Relaxed structures from a DFT study of one W atom on free-standing monolayer 1T-TiS2 with two S vacancies, one in each face and as close as they can be

They can include metastable forms and reference structures, such as a clean host or a free molecule. Learned potentials proposed many of the starting structures, and made any amorphous part.

A slab (S30Ti16W, net moment 1.3 μB), relaxed in r2SCAN+rVV10:
47
Lattice="13.645 0 0 -6.8225 11.8169 0 0 0 17" pbc="T T F"
S 11.013 2.448 6.942
S 4.322 2.494 6.938
S 7.631 8.323 6.943
S 0.817 2.405 7.008
S 7.65 2.454 7
S -0.863 5.422 6.996
S 5.955 5.399 6.994
S 9.358 5.402 6.963
S 2.576 5.455 7.015
S -2.557 8.354 6.994
S -4.327 11.32 7.005
S -0.809 11.319 7.014
S 0.871 8.381 7.055
S 2.666 11.265 7.148
S 4.262 8.495 7.15
Ti 2.732 1.577 8.241
Ti 9.37 1.502 8.374
Ti -0.948 1.651 8.357
Ti 0.84 4.448 8.359
Ti 7.669 4.426 8.431
Ti 11.015 4.489 8.407
Ti 9.393 7.303 8.411
Ti -0.864 7.381 8.418
Ti 5.986 7.354 8.368
Ti -5.866 10.176 8.362
Ti -2.552 10.324 8.359
Ti 6.033 1.47 8.47
Ti 4.28 4.492 8.458
Ti 2.544 7.364 8.458
Ti 0.815 10.341 8.451
Ti 4.181 10.301 8.76
S 4.186 0.515 9.762
S -0.819 3.398 9.837
S 2.539 3.376 9.761
S 5.967 3.452 9.844
S 9.365 3.474 9.828
S -2.554 6.41 9.848
S 0.833 6.366 9.831
S 7.677 6.384 9.826
S -4.287 9.415 9.839
S -0.895 9.362 9.833
S 7.648 0.507 9.866
S 4.26 6.376 9.861
S 11.011 0.679 9.997
S 6.091 9.209 9.988
S 2.507 9.33 10.016
W 6.227 11.48 10.062

A slab (S30Ti16W, net moment 2 μB), relaxed in r2SCAN+rVV10:
47
Lattice="13.645 0 0 -6.8225 11.8169 0 0 0 17" pbc="T T F"
S 6.149 5.592 6.641
S 7.818 2.525 6.711
S 9.443 5.528 6.733
S -0.931 5.598 6.683
S 2.588 5.408 6.79
S -4.31 11.235 6.79
S 4.187 2.502 6.939
S 11.235 2.495 6.867
S -2.57 8.462 6.862
S 0.838 8.473 6.85
S 4.281 8.506 6.88
S 7.758 8.459 6.87
S 2.63 11.317 6.893
S -0.915 11.398 6.89
S 0.927 2.506 6.983
Ti 4.601 4.641 7.923
Ti 6.184 1.668 8.043
Ti 0.651 4.716 7.985
Ti 2.554 1.186 8.194
Ti 9.521 1.483 8.242
Ti 7.843 4.534 8.199
Ti -2.631 4.566 8.202
Ti 2.523 7.31 8.192
Ti -4.222 7.415 8.249
Ti 6.048 7.539 8.232
Ti 0.737 10.433 8.243
Ti -0.901 7.542 8.251
Ti -2.593 10.351 8.397
Ti -0.777 1.896 8.453
Ti -5.687 10.192 8.53
Ti 3.99 10.201 8.471
S 6.001 3.562 9.501
S 4.304 6.34 9.534
S 11.193 0.508 9.585
S 7.7 0.627 9.597
S 9.426 3.489 9.629
S 0.853 6.405 9.612
S 7.684 6.41 9.639
S 5.974 9.449 9.646
S -0.755 3.709 9.727
S -2.515 6.41 9.671
S -0.802 9.421 9.743
S 0.76 0.541 9.755
S 4.415 0.879 9.845
S 2.449 9.311 9.774
S -4.164 9.101 9.991
W -4.108 11.342 10.359

A slab (S30Ti16W, net moment 2 μB), relaxed in r2SCAN+rVV10:
47
Lattice="13.645 0 0 -6.8225 11.8169 0 0 0 17" pbc="T T F"
S 0.775 2.445 6.093
S 10.665 2.648 7.43
S 4.583 2.492 7.692
S 7.501 2.519 7.732
S 4.258 8.217 7.732
Ti -0.69 2.399 7.826
Ti 2.255 2.424 7.835
S -0.79 5.197 7.842
S 5.928 5.412 7.816
S 9.286 5.521 7.805
S 0.81 8.292 7.799
S 7.658 8.417 7.833
S 2.643 11.307 7.815
S 2.448 5.123 7.851
S -2.585 8.433 7.932
S -0.974 11.299 7.907
S 2.31 0.009 8.383
S 12.722 0.048 8.605
Ti 9.112 1.625 8.915
Ti 10.93 4.401 9.13
Ti 4.207 10.019 9.091
Ti 4.342 4.357 9.245
Ti 2.527 7.258 9.198
Ti -0.904 7.418 9.222
Ti 7.64 10.171 9.247
Ti 0.9 10.321 9.151
Ti 7.612 4.529 9.269
Ti 5.951 7.276 9.312
Ti -4.232 7.36 9.325
Ti 5.923 1.408 9.408
Ti 0.804 4.559 9.496
Ti -2.479 10.427 9.506
W 0.783 1.519 9.625
S -0.933 3.049 10.328
S 2.483 3.022 10.371
S 9.373 3.333 10.549
S 7.827 0.476 10.562
S -2.582 6.319 10.63
S 2.573 9.31 10.577
S 5.903 9.39 10.643
S 5.952 3.436 10.71
S 4.22 6.315 10.657
S 7.672 6.392 10.733
S -0.782 9.286 10.692
S -4.367 9.402 10.717
S 0.808 6.431 10.771
S 4.513 0.402 10.907

A slab (S30Ti16W, net moment 2 μB), relaxed in r2SCAN+rVV10:
47
Lattice="13.645 0 0 -6.8225 11.8169 0 0 0 17" pbc="T T F"
S -3.999 11.42 6.615
S 0.748 2.101 6.761
S 7.399 2.709 6.823
S 4.172 2.521 6.905
S 10.817 2.571 6.856
S -0.942 5.411 6.874
S 2.411 5.378 6.942
S 0.723 8.387 6.937
S -0.95 11.307 6.944
S 5.779 5.532 7.017
S 9.16 5.606 6.999
S -2.758 8.354 6.998
S 5.107 11.463 7.034
S 4.206 8.262 7.062
S 7.484 8.834 7.48
W -6.169 11.301 7.452
Ti 12.638 1.704 8.111
Ti 8.999 2.002 8.194
Ti 2.579 1.42 8.326
Ti 5.853 1.502 8.311
Ti 10.985 4.525 8.302
Ti -1.015 7.33 8.305
Ti 4.08 4.347 8.421
Ti 0.76 4.535 8.392
Ti 7.421 4.649 8.437
Ti 2.382 7.323 8.381
Ti 0.459 10.192 8.416
Ti -2.81 10.376 8.376
Ti 9.355 7.374 8.501
Ti 4.369 9.904 8.6
Ti 5.75 7.224 8.652
S 7.817 0.491 9.467
S 0.55 0.492 9.596
Ti 7.579 9.929 9.567
S -1.044 3.425 9.701
S 2.368 3.384 9.749
S 2.401 9.472 9.664
S 4.172 0.487 9.784
S 5.807 3.424 9.798
S 9.219 3.562 9.772
S -2.641 6.407 9.827
S 0.673 6.361 9.805
S -0.984 9.303 9.821
S 4.008 6.311 9.906
S 7.588 6.44 9.954
S -3.991 9.277 10.177
S 5.567 9.127 10.385

A slab (S30Ti16W, net moment 2 μB), relaxed in r2SCAN+rVV10:
47
Lattice="13.645 0 0 -6.8225 11.8169 0 0 0 17" pbc="T T F"
S 5.106 11.07 6.439
S 0.768 2.312 7.338
S 4.284 8.116 7.291
S 4.249 2.485 7.395
W 0.035 0 7.543
S 7.494 2.55 7.518
S 5.843 5.315 7.47
S -0.971 5.407 7.528
S 2.439 5.423 7.457
S 0.693 8.438 7.475
S 10.748 2.462 7.565
S 9.21 5.47 7.569
S 7.616 8.338 7.595
S -2.725 8.371 7.562
S -4.508 11.23 7.635
S -0.956 11.293 7.556
Ti 4.66 9.98 8.621
Ti 2.732 1.583 8.725
Ti -1.041 2.122 8.781
Ti 2.504 7.483 8.755
Ti 5.894 7.263 8.907
Ti -1.031 7.386 8.904
Ti 5.88 1.455 8.982
Ti 9.002 1.902 9.024
Ti 4.158 4.503 8.954
Ti 7.449 4.577 9.01
Ti 0.803 4.703 8.978
Ti 10.903 4.677 8.99
Ti 0.489 10.208 9.019
Ti -2.758 10.31 8.976
Ti 9.269 7.356 9.069
Ti 7.645 10.019 9.258
S 12.903 0.107 9.791
S 2.689 9.705 9.846
S 2.385 3.357 10.224
S 4.064 0.528 10.338
S 7.693 0.453 10.259
S 4.057 6.398 10.309
S 0.815 6.533 10.327
S 5.779 3.467 10.369
S -0.938 3.637 10.424
S 5.856 9.05 10.446
S -1.006 9.339 10.445
S 9.216 3.571 10.481
S 7.556 6.367 10.478
S -2.637 6.461 10.47
S -4.231 9.283 10.561

A slab (S30Ti16W), relaxed in r2SCAN+rVV10:
47
Lattice="13.645 0 0 -6.8225 11.8169 0 0 0 17" pbc="T T F"
S 10.776 2.713 6.776
S -2.565 8.301 6.937
S 4.338 2.522 6.966
S 7.618 8.209 6.981
S -4.465 11.332 7.005
S -0.757 11.329 6.989
S 7.656 2.487 7.054
S -0.833 5.361 7.07
S 5.936 5.374 7.14
S 9.293 5.376 7.053
S 0.891 8.405 7.064
S 3.123 11.459 7.098
S 2.529 5.352 7.163
S 4.286 8.372 7.193
S 0.458 2.161 7.411
W 12.024 0.982 7.678
Ti 2.795 1.494 8.196
Ti 7.772 9.968 8.322
Ti -2.571 10.348 8.285
Ti 9.432 7.232 8.42
Ti -0.921 7.42 8.37
Ti 6.108 1.466 8.462
Ti 9.407 1.59 8.495
Ti 11.085 4.363 8.467
Ti 4.291 4.461 8.544
Ti 2.493 7.336 8.532
Ti 0.728 10.286 8.527
Ti 7.651 4.424 8.576
Ti 0.788 4.608 8.588
Ti 5.902 7.277 8.597
Ti 4.185 10.146 8.738
Ti -0.221 1.869 9.633
S 4.184 0.464 9.738
S -4.263 9.34 9.775
S -0.921 9.361 9.825
S 7.706 0.466 9.861
S 11.366 0.553 9.888
S 2.234 3.076 9.891
S 5.934 3.382 9.932
S 9.411 3.451 9.936
S 7.706 6.369 9.936
S -2.574 6.487 9.854
S 6.11 9.417 9.881
S 4.202 6.353 9.999
S 0.784 6.483 9.959
S 2.466 9.344 9.997
S -0.991 3.886 10.224

A slab (S30Ti16W, net moment 2 μB), relaxed in r2SCAN+rVV10:
47
Lattice="13.645 0 0 -6.8225 11.8169 0 0 0 17" pbc="T T F"
S 10.659 2.696 6.725
S -4.038 11.185 6.692
S 7.71 8.302 6.812
S -2.457 8.247 6.885
S -0.665 11.372 6.948
S 4.267 2.559 6.953
S 7.594 2.552 7.016
S 9.359 5.4 6.999
S 6.021 5.511 6.97
S 0.928 8.394 7.077
S 4.238 8.457 7.123
S 2.867 11.452 7.146
S -0.765 5.281 7.173
S 2.449 5.294 7.294
S 0.372 0.821 7.465
W 11.749 0.953 7.718
Ti 2.833 1.279 8.095
Ti -5.705 10.125 8.078
Ti -2.376 10.267 8.2
Ti 6.05 1.533 8.423
Ti 4.464 4.656 8.351
Ti -4.137 7.289 8.352
Ti -0.862 7.475 8.445
Ti 6.004 7.502 8.434
Ti 9.216 1.643 8.531
Ti 11.1 4.291 8.455
Ti 7.692 4.538 8.497
Ti 2.538 7.368 8.544
Ti 0.828 10.353 8.484
Ti 4.093 10.156 8.746
Ti 0.734 4.723 8.826
Ti -0.495 1.792 9.637
S -4.22 9.416 9.63
S 6.202 9.64 9.636
S 4.205 0.447 9.678
S 1.807 2.724 9.702
S 5.897 3.508 9.833
S -2.59 6.493 9.834
S 7.725 6.489 9.827
S -0.851 9.402 9.847
S 7.59 0.521 9.895
S 9.333 3.519 9.925
S 4.346 6.432 9.892
S 11.123 0.523 9.967
S 0.83 6.579 10.091
S 2.455 9.327 10.055
S -1.083 3.871 10.308

A slab (S30Ti16W, net moment 2 μB), relaxed in r2SCAN+rVV10:
47
Lattice="13.645 0 0 -6.8225 11.8169 0 0 0 17" pbc="T T F"
W 11.122 0.585 6.674
S 4.529 2.632 7.056
S -4.135 11.179 7.101
S 11.123 2.796 7.203
S 6.178 5.589 7.181
S 7.792 8.313 7.221
S 2.424 11.289 7.189
S 7.805 2.582 7.254
S 4.298 8.462 7.302
S -0.743 11.349 7.342
S 6.287 11.506 7.287
S -0.863 5.555 7.43
S 9.451 5.556 7.377
S -2.463 8.378 7.371
S 0.884 8.422 7.426
S 2.523 5.367 7.528
Ti 3.124 1.291 8.156
S 1.165 2.395 8.369
Ti 4.612 4.691 8.477
Ti 7.809 10.09 8.555
Ti 4.354 10.51 8.63
Ti 9.455 1.508 8.653
Ti 6.217 1.562 8.662
Ti 12.531 1.64 8.712
Ti 6.034 7.508 8.742
Ti -2.427 10.317 8.733
Ti 7.833 4.521 8.782
Ti -4.162 7.389 8.846
Ti 2.644 7.505 8.781
Ti -2.587 4.586 8.943
Ti 0.647 4.742 8.87
Ti -0.817 7.568 8.88
Ti 0.889 10.398 8.881
S 4.245 0.669 9.995
S 5.95 3.546 10.033
S 6.091 9.519 10.049
S 4.361 6.419 10.091
S -4.247 9.494 10.131
S 2.695 9.459 10.147
S 7.737 0.592 10.168
S 11.146 0.562 10.226
S 9.377 3.464 10.194
S 7.721 6.474 10.18
S -0.91 3.553 10.257
S -2.54 6.531 10.326
S 0.932 6.506 10.3
S -0.783 9.496 10.29

A slab (S30Ti16W, net moment 2 μB), relaxed in r2SCAN+rVV10:
47
Lattice="13.645 0 0 -6.8225 11.8169 0 0 0 17" pbc="T T F"
S -4.114 11.348 6.462
S 0.812 2.667 6.826
S 4.441 2.616 6.891
S 7.679 2.56 7.097
S -2.595 8.344 7.124
S -0.745 11.356 7.078
S -0.961 5.485 7.201
S 2.52 5.459 7.209
S 9.316 5.507 7.225
S 6.029 5.557 7.173
S 7.488 8.321 7.234
S 0.856 8.401 7.288
S 11.199 2.372 7.484
S 4.242 8.397 7.489
S 2.854 11.33 7.627
Ti 2.607 1.446 7.859
Ti -5.657 10.506 7.959
Ti -2.617 10.424 8.342
Ti 4.438 4.54 8.351
Ti 5.836 1.522 8.484
Ti 9.131 1.652 8.51
Ti 0.743 4.553 8.537
Ti -2.558 4.46 8.645
Ti -4.34 7.519 8.588
Ti -0.978 7.506 8.644
Ti 0.758 10.389 8.638
Ti -0.367 1.994 8.71
Ti 7.722 4.566 8.662
Ti 2.393 7.241 8.758
Ti 5.906 7.393 8.939
Ti 4.139 9.974 9.098
S 6.159 11.573 9.174
W 1.71 0.237 9.844
S 4.107 0.585 9.77
S 1.765 2.662 9.879
S 5.848 3.468 9.898
S -4.48 9.669 9.878
S 7.584 0.607 9.971
S 9.281 3.436 10.045
S -2.658 6.551 10.031
S -1.003 9.483 9.972
S 4.135 6.131 10.07
S 0.715 6.388 10.102
S 7.734 6.4 10.125
S -1.053 3.68 10.216
S 2.346 9.276 10.28
S 5.685 8.942 10.538

A slab (S30Ti16W), relaxed in r2SCAN+rVV10:
47
Lattice="13.645 0 0 -6.8225 11.8169 0 0 0 17" pbc="T T F"
S 4.132 8.149 6.249
S -4.154 11.349 6.235
S 4.311 2.445 6.449
S 5.931 5.213 6.401
S 2.343 11.386 6.373
S 7.56 2.506 6.507
S 2.425 5.26 6.524
S 0.681 8.274 6.521
S 7.564 8.367 6.52
S -0.92 11.322 6.482
S 9.361 5.355 6.641
S -2.623 8.313 6.557
S 0.714 2.371 6.749
S -0.972 5.297 6.668
S 11.212 2.145 7.165
Ti 3.747 10.008 7.444
Ti 5.87 7.065 7.598
Ti -5.688 10.464 7.674
Ti 2.59 1.397 7.782
Ti 9.055 1.534 7.851
Ti 2.376 7.187 7.867
Ti 9.274 7.383 7.917
Ti -2.565 10.341 7.913
Ti 0.632 10.285 7.903
Ti 5.8 1.442 8.005
Ti 4.118 4.285 7.963
Ti -0.971 7.355 8.001
S 5.691 11.054 7.966
Ti 0.8 4.419 8.119
Ti 7.62 4.399 8.065
Ti 11.049 4.414 8.13
Ti -0.487 1.52 8.548
S 4.251 6.417 9.201
S 2.559 9.331 9.212
S 7.653 0.439 9.347
S 7.462 6.454 9.269
S 4.195 0.495 9.433
S 2.546 3.363 9.414
S 5.869 3.426 9.389
S 9.214 3.363 9.428
S -2.707 6.412 9.445
S 0.798 6.435 9.436
S -0.968 9.324 9.395
S -4.431 9.412 9.394
S -0.881 3.559 9.658
W -4.883 11.701 9.781
S 0.117 0.658 10.765

A slab (S30Ti16W), relaxed in r2SCAN+rVV10:
47
Lattice="13.645 0 0 -6.8225 11.8169 0 0 0 17" pbc="T T F"
S 0.769 2.454 6.092
S 10.658 2.658 7.432
S 4.576 2.501 7.694
S 7.495 2.527 7.734
S 4.252 8.225 7.734
Ti -0.698 2.41 7.825
Ti 2.247 2.431 7.835
S -0.795 5.204 7.843
S 5.92 5.418 7.822
S 9.28 5.529 7.809
S 0.802 8.299 7.802
S 7.651 8.424 7.836
S 2.636 11.315 7.816
S 2.444 5.133 7.85
S -2.59 8.44 7.935
S -0.98 11.308 7.908
S 2.304 0.018 8.386
S 12.716 0.059 8.608
Ti 9.105 1.631 8.918
Ti 10.926 4.408 9.132
Ti 4.197 10.028 9.093
Ti 2.52 7.267 9.2
Ti -0.906 7.429 9.228
Ti 7.633 10.178 9.25
Ti 0.894 10.331 9.156
Ti 4.33 4.363 9.252
Ti 7.604 4.537 9.273
Ti 5.943 7.284 9.315
Ti -4.235 7.369 9.329
Ti 5.916 1.416 9.409
Ti 0.799 4.565 9.495
Ti -2.485 10.434 9.506
W 0.779 1.53 9.627
S -0.94 3.057 10.329
S 2.479 3.03 10.372
S 7.82 0.485 10.566
S 9.366 3.341 10.551
S -2.588 6.325 10.632
S 2.566 9.317 10.581
S 5.895 9.398 10.644
S 5.946 3.445 10.713
S 4.213 6.323 10.66
S 7.665 6.4 10.734
S -0.789 9.293 10.696
S -4.373 9.41 10.72
S 0.802 6.437 10.773
S 4.508 0.41 10.908

A slab (S30Ti16W), relaxed in r2SCAN+rVV10:
47
Lattice="13.645 0 0 -6.8225 11.8169 0 0 0 17" pbc="T T F"
S 1.355 2.689 6.579
S 10.581 2.585 6.75
S 4.628 2.606 6.971
Ti -0.888 3.063 7.015
S -0.928 5.429 6.965
S 7.534 2.536 7.126
S 2.74 5.555 7.073
S 9.165 5.566 7.197
S 0.848 8.365 7.204
S 5.978 5.483 7.281
S -2.698 8.443 7.314
S -0.954 11.256 7.305
S 4.308 8.345 7.371
S 2.74 11.254 7.397
S 7.527 8.387 7.458
S -4.966 11.485 7.497
Ti 3.148 1.445 8.199
Ti 0.985 4.551 8.327
Ti 9.124 1.595 8.375
Ti 10.77 4.452 8.473
Ti -0.857 7.309 8.5
W 0.565 1.599 8.562
Ti 4.328 4.429 8.586
Ti 0.887 10.341 8.616
Ti 6.055 1.47 8.686
Ti 7.562 4.484 8.745
Ti 2.483 7.252 8.658
Ti 9.336 7.335 8.792
S 12.579 0.001 8.902
Ti 5.885 7.226 8.938
Ti 4.156 9.997 8.877
Ti -2.427 10.191 8.858
Ti 7.5 10.029 8.998
S -0.878 3.338 9.42
S 2.262 3.029 9.705
S 4.248 0.488 10.011
S 7.763 0.49 10.017
S 9.388 3.315 9.97
S -2.551 6.297 9.972
S 0.769 6.317 9.962
S 5.894 3.408 10.097
S -0.806 9.235 10.098
S 4.096 6.218 10.159
S 2.442 9.261 10.179
S -4.321 9.365 10.243
S 7.681 6.305 10.254
S 5.822 9.143 10.421

A slab (S30Ti16, net moment 2 μB), relaxed in r2SCAN+rVV10:
46
Lattice="13.645 0 0 -6.8225 11.8169 0 0 0 17" pbc="T T F"
S 10.89 2.842 6.659
S 7.486 2.56 6.842
S 0.776 2.411 6.911
S 4.252 2.511 6.941
S -0.867 5.55 6.955
S 9.207 5.569 6.99
S 2.532 5.517 7.087
S 5.839 5.464 7.096
S -2.655 8.399 7.146
S -0.903 11.236 7.14
S 0.849 8.473 7.217
S 7.548 8.398 7.282
S -4.568 11.261 7.334
S 4.28 8.491 7.373
S 10.654 0.029 7.536
Ti 12.509 1.75 7.982
Ti 9.165 1.786 8.128
Ti 2.718 1.586 8.267
Ti 10.966 4.55 8.277
Ti 5.954 1.454 8.426
Ti 0.806 4.46 8.355
Ti 7.536 4.512 8.438
Ti 4.219 4.486 8.531
Ti -0.956 7.335 8.468
Ti 9.372 7.312 8.561
Ti 2.456 7.357 8.646
Ti -2.694 10.372 8.575
Ti 5.939 7.273 8.723
Ti 0.545 10.237 8.737
Ti 7.738 10.034 8.873
Ti 4.395 10.073 9.017
S 6.249 11.793 9.461
S -1.019 3.331 9.627
S 7.829 0.561 9.67
S 9.358 3.425 9.718
S 2.414 3.35 9.786
S 4.167 0.586 9.865
S 5.917 3.425 9.855
S 0.731 6.306 9.914
S -2.577 6.358 9.904
S 4.129 6.272 10.045
S 7.699 6.255 10.009
S -0.991 9.313 10.06
S 2.486 9.409 10.092
S -4.225 9.263 10.158
S 6.015 8.981 10.341
